Relaxed structures: MgSe/Hg0.125Cd0.875S0.6875Se0.3125 on InP(001)

Each layer is strained to the substrate's lattice, and an alloy is one quasirandom cell.

A superlattice of the two layers (Cd21Hg3Mg24S18Se30), relaxed in r2SCAN:
96
Lattice="8.3226 0 0 0 8.3226 0 0 0 36.1061" pbc="T T T"
Mg 4.16 4.173 0.727
Mg 4.16 8.313 0.728
Mg 0.001 4.231 0.77
Mg 0.001 8.255 0.773
Se 2.092 4.176 2.245
Se 6.23 4.176 2.242
Se 2.093 8.309 2.245
Se 6.23 8.309 2.243
Mg 2.081 2.082 3.728
Mg 6.241 2.082 3.726
Mg 2.091 6.242 3.755
Mg 6.232 6.242 3.754
Se -0.001 2.081 5.23
Se 4.162 2.081 5.233
Se 0 6.243 5.242
Se 4.162 6.243 5.261
Mg 0 0.004 6.736
Mg 4.161 0.008 6.744
Mg 0 4.159 6.736
Mg 4.161 4.155 6.744
Se 2.078 0.003 8.24
Se 6.244 0.003 8.239
Se 2.079 4.16 8.24
Se 6.244 4.159 8.239
Mg 2.08 2.081 9.739
Mg 6.242 2.081 9.739
Mg 2.08 6.242 9.736
Mg 6.242 6.242 9.736
Se -0.001 2.081 11.236
Se 4.161 2.08 11.237
Se 0 6.242 11.236
Se 4.161 6.242 11.235
Mg -0.001 0.001 12.734
Mg 4.162 -0.001 12.736
Mg 4.162 4.162 12.735
Mg 8.322 4.16 12.735
Se 2.079 0.002 14.232
Se 6.243 0.002 14.234
Se 2.08 4.158 14.232
Se 6.242 4.158 14.236
Mg 2.086 2.079 15.735
Mg 6.237 2.078 15.738
Mg 2.073 6.242 15.728
Mg 6.25 6.243 15.732
Se 0.002 2.102 17.217
Se 4.159 2.077 17.228
Se 0.002 6.224 17.217
Se 4.16 6.242 17.194
Cd 4.16 4.177 18.83
Cd 4.154 8.303 18.833
Hg 0.008 0.006 18.86
Cd 0.001 4.164 18.87
S 2.093 4.181 20.322
S 6.229 4.179 20.316
S 6.217 8.299 20.331
S 2.106 8.299 20.355
Cd 2.132 2.092 21.774
Cd 6.193 2.082 21.756
Cd 2.08 6.225 21.85
Cd 6.242 6.235 21.828
S 4.17 2.097 23.294
Se 8.316 2.094 23.312
S 4.171 6.222 23.32
S 8.313 6.219 23.318
Cd 4.159 0.009 24.748
Cd 4.212 4.148 24.813
Cd 0.004 8.261 24.83
Cd 8.266 4.213 24.892
Se 2.107 0.014 26.409
Se 6.217 0.03 26.399
Se 2.103 4.149 26.404
S 6.214 4.13 26.393
Hg 6.18 6.187 27.927
Cd 6.237 2.141 28
Cd 2.155 6.242 27.99
Cd 2.081 2.084 28.05
S 4.174 2.093 29.51
S 8.306 2.109 29.501
S 4.168 6.232 29.525
Se 8.322 6.216 29.51
Cd 4.175 0.001 30.97
Cd 4.162 4.163 31
Hg 8.314 0.056 31.055
Cd 8.32 4.1 31.088
S 2.106 4.165 32.509
S 6.215 4.167 32.514
S 2.124 8.32 32.496
S 6.201 8.319 32.517
Cd 2.153 2.077 33.961
Cd 6.168 2.082 33.968
Cd 2.086 6.246 33.992
Cd 6.237 6.242 34.001
Se 0.002 2.079 35.489
S 4.159 2.081 35.53
S 0.003 6.244 35.478
S 4.158 6.244 35.495
